Relaxed structures: Zr3TaMn8

In Zr3TaMn8, one Mn atom in 24 (site 3 of 4) was replaced by Fe, Cu or Re. All runs used one cell of 36 atoms, in which the atoms and the lattice relaxed.

Zr3TaMn8 (Cm), spin-polarized, relaxed in PBEsol:
{"group": "Cm", "cell": {"a": 8.42, "b": 4.864, "c": 8.425, "beta": 109.43}, "sites": [["Mn", "2a", 0.0627, 0.5, 0.1852], ["Mn", "2a", 0.0639, 0, 0.693], ["Mn", "2a", 0.3128, 0, 0.9384], ["Mn", "2a", 0.313, 0.5, 0.4391], ["Mn", "4b", 0.3113, 0.2513, 0.1852], ["Mn", "4b", 0.3145, 0.2506, 0.693], ["Ta", "2a", 0.1254, 0.5, 0.8764], ["Zr", "2a", 0.0001, 0, 0.0004], ["Zr", "2a", 0.001, 0.5, 0.503], ["Zr", "2a", 0.1256, 0, 0.3769]]}

Fe substituting for Mn (site 3 of 4) in Zr3TaMn8 (Cm), 1 in 24, spin-polarized, relaxed in PBEsol:
36
Lattice="0.025 -8.4175 0.012 -7.3273 4.2304 -0.024 2.4228 -1.3988 -7.9171" pbc="T T T"
Zr -2.455 -1.384 -7.925
Mn 0.008 -8.407 -7.425
Mn -2.444 -4.192 -7.437
Mn -4.893 0.024 -7.449
Ta -4.893 -2.777 -6.957
Ta -2.467 1.424 -6.957
Ta -0.014 -2.793 -6.943
Mn 1.238 -9.112 -5.477
Mn 0.007 -7.003 -5.48
Mn -3.66 -4.893 -5.492
Mn -1.218 -4.905 -5.489
Mn 1.216 -4.908 -5.484
Mn -2.442 -2.788 -5.494
Fe -3.666 -0.684 -5.498
Mn -1.232 -0.693 -5.494
Mn -4.895 1.429 -5.508
Zr -4.871 -2.782 -3.996
Zr 0.002 -2.802 -3.981
Zr -2.452 1.408 -3.996
Mn -4.868 -5.59 -3.484
Mn 0.006 -5.608 -3.472
Mn -2.441 -1.392 -3.484
Zr 0.017 -8.409 -2.977
Zr -2.437 -4.198 -2.989
Zr -4.886 0.02 -3.003
Mn -1.196 -6.303 -1.462
Mn -4.867 -4.201 -1.474
Mn 0.011 -4.216 -1.465
Mn -6.096 -2.077 -1.478
Mn -3.648 -2.087 -1.471
Mn -1.222 -2.096 -1.466
Mn -2.443 0.001 -1.471
Mn -6.096 2.128 -1.489
Mn -3.675 2.116 -1.478
Zr -7.3 -4.187 -0.015
Zr -2.425 -4.203 -0.003

Fe substituting for Mn (site 3 of 4) in Zr3TaMn8 (Cm), 1 in 24, spin-polarized, relaxed in r2SCAN (doubtful):
36
Lattice="-0.045 -8.9854 -0.0005 -7.714 4.4537 0.0011 2.5719 -1.4849 -8.3066" pbc="T T T"
Zr -0.023 -5.988 -8.269
Zr -2.604 -1.5 -8.27
Zr -5.142 2.962 -8.268
Mn -2.599 -4.492 -7.793
Mn -0.01 -0.009 -7.793
Mn -5.162 -0.023 -7.746
Ta -2.609 -7.488 -7.308
Ta -5.18 -3.033 -7.307
Ta 0.005 -3.006 -7.256
Mn -0.02 -7.47 -5.826
Mn -3.901 -5.285 -5.825
Mn 1.333 -5.303 -5.788
Mn -1.249 -5.221 -5.84
Mn -2.644 -2.956 -5.827
Fe -3.818 -0.799 -5.777
Mn 1.296 -0.813 -5.84
Mn -1.363 -0.738 -5.827
Mn -5.056 1.445 -5.787
Zr -5.159 -3.024 -4.205
Zr -0.008 -2.999 -4.24
Zr -2.562 1.474 -4.205
Mn -2.567 -1.522 -3.672
Mn -0.017 -5.987 -3.645
Mn -5.139 2.956 -3.644
Zr -0.017 -8.948 -3.156
Zr -2.619 -4.549 -3.156
Zr -5.139 -0.037 -3.117
Mn -1.314 -6.723 -1.472
Mn -5.195 -4.538 -1.472
Mn -0.108 -4.471 -1.486
Mn -3.85 -2.272 -1.471
Mn -1.364 -2.216 -1.546
Mn -2.559 -0.035 -1.471
Mn -6.498 2.277 -1.485
Mn -6.494 -2.226 -1.439
Mn -3.92 2.231 -1.439

Cu substituting for Mn (site 3 of 4) in Zr3TaMn8 (Cm), 1 in 24, spin-polarized, relaxed in PBEsol:
36
Lattice="0.0821 -8.4034 0.0382 -7.4007 4.2728 -0.0765 2.4044 -1.3882 -7.8761" pbc="T T T"
Zr -2.505 -1.339 -7.893
Mn -4.982 0.091 -7.461
Mn -2.469 -4.137 -7.408
Mn -0.064 0.029 -7.408
Ta -4.979 -2.715 -6.97
Ta -2.469 -6.912 -6.932
Ta -0.054 -2.754 -6.92
Mn -1.222 -4.876 -5.464
Mn 1.203 -4.881 -5.47
Mn -3.679 -4.843 -5.476
Mn -2.437 -2.762 -5.468
Mn -1.239 -0.687 -5.468
Cu -3.715 -0.64 -5.482
Mn -4.984 1.493 -5.546
Mn 1.281 -9.085 -5.426
Mn 0.024 -6.974 -5.438
Zr -4.885 -2.74 -4.003
Zr -2.482 1.423 -4.003
Zr 0.02 -2.797 -3.945
Mn -2.426 -1.385 -3.469
Mn -4.96 2.863 -3.523
Mn 0.03 -5.587 -3.447
Zr -2.441 -4.173 -2.982
Zr -4.942 0.068 -3.012
Zr 0.063 -8.382 -2.944
Mn -4.876 -4.155 -1.486
Mn -3.661 -2.052 -1.486
Mn -1.219 -2.082 -1.453
Mn -6.117 -2.022 -1.501
Mn -2.465 0.018 -1.486
Mn -3.72 2.13 -1.501
Mn -6.156 2.172 -1.52
Mn -1.17 -6.281 -1.448
Mn 0.03 -4.206 -1.443
Zr 0.079 -8.393 0.03
Zr -2.423 -4.181 -0.008

Re substituting for Mn (site 3 of 4) in Zr3TaMn8 (Cm), 1 in 24, spin-polarized, relaxed in PBEsol:
36
Lattice="-0.033 -8.4662 -0.0128 -7.2825 4.2046 0.0256 2.4484 -1.4136 -8.0035" pbc="T T T"
Mn -0.011 -8.471 -7.524
Mn -2.434 -4.259 -7.511
Mn -4.878 -0.012 -7.538
Ta -2.418 -7.063 -7.019
Ta -4.857 -2.878 -7.007
Ta 0.014 -2.836 -7.013
Mn -0.014 -7.058 -5.555
Mn 1.16 -4.943 -5.551
Mn -3.659 -4.963 -5.543
Mn -1.215 -4.95 -5.546
Mn -2.4 -2.883 -5.541
Re -3.634 -0.73 -5.527
Mn -1.153 -0.722 -5.541
Mn 1.229 -0.715 -5.546
Mn -4.872 1.429 -5.525
Zr -2.442 -7.044 -4.013
Zr -4.886 -2.868 -4
Zr -0.003 -2.827 -4.022
Mn -4.878 -5.667 -3.498
Mn -0.014 -5.651 -3.511
Mn -2.41 -1.437 -3.465
Zr -2.437 -4.246 -3.006
Zr -4.864 -0.02 -2.98
Zr 0.009 -0.009 -3.006
Mn -3.677 -6.356 -1.481
Mn -1.231 -6.352 -1.485
Mn -4.879 -4.262 -1.472
Mn -0.015 -4.248 -1.49
Mn -6.099 -2.142 -1.469
Mn -3.654 -2.134 -1.468
Mn -1.234 -2.116 -1.487
Mn -2.429 -0.011 -1.468
Mn -6.061 2.099 -1.464
Zr -2.449 -4.24 -0.008
Zr -4.856 -0.025 -0.013
Zr -0.002 -0.002 -0.008

Re substituting for Mn (site 3 of 4) in Zr3TaMn8 (Cm), 1 in 24, spin-polarized, relaxed in r2SCAN (doubtful):
36
Lattice="-0.1599 -8.9165 -0.067 -7.482 4.3197 0.134 2.6035 -1.5031 -8.5055" pbc="T T T"
Zr 2.428 -10.403 -8.55
Zr -0.02 -6.002 -8.483
Zr -2.454 -1.586 -8.412
Mn -2.506 -4.552 -7.943
Mn -4.978 -0.129 -7.882
Mn 0.089 -0.058 -7.943
Ta 0.059 -3.037 -7.432
Ta -4.968 -3.089 -7.346
Ta -2.409 1.343 -7.346
Mn 1.165 -9.67 -5.95
Mn -0.057 -7.47 -5.921
Mn -3.802 -5.316 -5.854
Mn -1.286 -5.276 -5.883
Mn 1.217 -5.209 -5.932
Mn -2.477 -3.064 -5.846
Re -3.714 -0.858 -5.82
Mn -1.185 -0.827 -5.846
Mn -4.963 1.366 -5.798
Zr -0.004 -3.001 -4.318
Zr -5.033 -3.086 -4.246
Zr -2.444 1.397 -4.246
Mn -0.05 -5.977 -3.758
Mn -2.481 -1.571 -3.701
Mn -4.932 2.847 -3.624
Zr -2.552 -4.533 -3.185
Zr 0.049 -0.028 -3.185
Zr -4.989 -0.122 -3.148
Mn -1.346 -6.717 -1.595
Mn -0.056 -4.478 -1.59
Mn -1.284 -2.261 -1.575
Mn -5.098 -4.577 -1.528
Mn -6.321 -2.35 -1.501
Mn -3.784 -2.311 -1.533
Mn -2.491 -0.072 -1.533
Mn -6.232 2.103 -1.456
Mn -3.726 2.145 -1.501
